Relaxed surfaces of LiBeSb (F-43m)

Miller indices refer to the conventional cell with roughly a = 5.9 Å. A slab's termination, or an adsorbate's site, needn't be the most stable one. Unless it was free, the lattice is the bulk crystal's, which may come from another functional.

A (111) slab (5 Be, 5 Li and 5 Sb atoms), relaxed in r2SCAN with the first 7 atoms held:
15
Lattice="4.159 0 0 -2.0795 3.6018 0 0 0 30.41" pbc="T T F"
Sb 0 0 12.234
Be 0 2.401 13.083
Li 2.079 1.201 13.932
Sb 0 2.401 15.629
Be 2.079 1.201 16.478
Li 0 0 17.327
Sb 2.079 1.201 19.025
Li 0 0 7.323
Sb 2.079 1.201 8.797
Be 0 0 9.718
Li 0 2.401 10.525
Be 0 0 19.893
Li 0 2.401 20.58
Sb 0 0 22.498
Be 0 2.401 22.934

A (110) slab (7 Be, 7 Li and 7 Sb atoms), relaxed in r2SCAN:
21
Lattice="4.159 0 0 0 5.8817 0 0 0 26.7569" pbc="T T F"
Sb 0 2.944 7.043
Li 0 5.824 7.041
Be 2.079 1.75 7.416
Be 0 4.364 9.194
Sb 2.079 5.837 9.158
Li 2.079 3.032 9.398
Be 2.079 1.424 11.303
Sb 0 2.896 11.312
Li 0 5.822 11.274
Li 2.079 2.9 13.378
Be 0 4.361 13.378
Sb 2.079 5.825 13.378
Sb 0 2.896 15.445
Be 2.079 1.424 15.454
Li 0 5.822 15.483
Li 2.079 3.032 17.359
Be 0 4.364 17.563
Sb 2.079 5.837 17.599
Be 2.079 1.75 19.341
Sb 0 2.944 19.714
Li 0 5.824 19.716

A (331) slab (10 Be, 10 Li and 10 Sb atoms), relaxed in r2SCAN with the first 10 atoms held:
30
Lattice="4.159 0 0 2.0795 9.0643 0 0 0 27.4361" pbc="T T F"
Sb 2.079 7.156 11.863
Be 4.159 5.725 12.2
Li 2.079 4.294 12.537
Sb 2.079 1.431 13.212
Be 0 0 13.549
Li 4.159 7.633 13.887
Sb 4.159 4.771 14.561
Be 2.079 3.339 14.899
Li 4.159 1.908 15.236
Sb 2.079 8.11 15.911
Li 2.079 8.92 7.18
Sb 2.079 6.206 7.731
Be 4.159 5.146 8.389
Li 2.079 3.426 8.533
Sb 2.079 0.519 9.068
Be 2.079 8.136 9.503
Li 4.159 6.92 9.982
Sb 4.159 3.79 10.486
Be 2.079 2.364 10.834
Li 4.159 0.935 11.175
Be 4.159 6.69 16.247
Li 2.079 5.337 16.403
Sb 2.079 2.397 17.294
Be 4.159 0.963 17.643
Li 4.159 8.671 17.823
Be 2.079 4.466 18.629
Sb 4.159 5.712 18.734
Li 4.159 2.75 19.478
Sb 4.159 0.046 19.991
Be 4.159 7.857 20.002

A (210) slab (20 Be, 20 Li and 20 Sb atoms), relaxed in r2SCAN with the first 22 atoms held:
60
Lattice="7.2035 0 0 -2.4012 10.7384 0 0 0 27.4318" pbc="T T F"
Li 4.802 1.074 11.743
Sb 6.003 3.758 11.743
Li 0 6.443 11.743
Sb 1.201 9.128 11.743
Be 3.602 3.222 12.401
Be -1.201 8.591 12.401
Sb 0 0 13.058
Li 1.201 2.685 13.058
Sb 2.401 5.369 13.058
Li 3.602 8.054 13.058
Be 0 4.832 13.716
Be 2.401 10.201 13.716
Sb 3.602 1.611 14.373
Li 4.802 4.295 14.373
Sb -1.201 6.98 14.373
Li 0 9.665 14.373
Be 1.201 1.074 15.031
Be 3.602 6.443 15.031
Li 6.003 0.537 15.689
Sb 0 3.222 15.689
Li 1.201 5.906 15.689
Sb 2.401 8.591 15.689
Li 2.62 1.689 7.434
Li -0.691 7.13 7.627
Sb 4.76 4.485 7.656
Sb -0.056 9.822 7.667
Be 5.413 2.319 7.949
Be 5.055 9.324 8.629
Li 2.104 8.439 8.656
Be 2.658 3.985 8.772
Sb 5.974 0.433 9.134
Sb 1.24 5.876 9.106
Li 0.131 3.366 9.256
Be 1.173 10.708 9.707
Be -1.156 5.417 9.777
Sb 4.801 7.556 10.349
Sb 2.407 2.129 10.385
Li -1.058 10.264 10.546
Li 3.752 4.991 10.638
Be 0.001 1.619 11.098
Be 2.399 7.033 11.054
Be 4.832 2.698 16.367
Be 0.028 8.042 16.377
Li 2.398 2.314 16.861
Li 4.785 7.694 16.862
Sb 3.602 4.832 17.053
Sb -1.153 10.231 17.066
Be 1.178 4.292 17.651
Be 3.652 9.69 17.739
Sb 4.795 1.017 18.336
Sb -0.061 6.375 18.311
Li 1.397 8.836 18.506
Li 6.032 3.568 18.647
Be 4.759 6.22 18.718
Be 2.419 0.828 18.8
Be -0.053 1.024 18.855
Li 2.28 5.76 19.619
Sb 1.362 2.739 19.706
Sb 3.761 8.15 19.755
Li -0.942 7.767 20.475
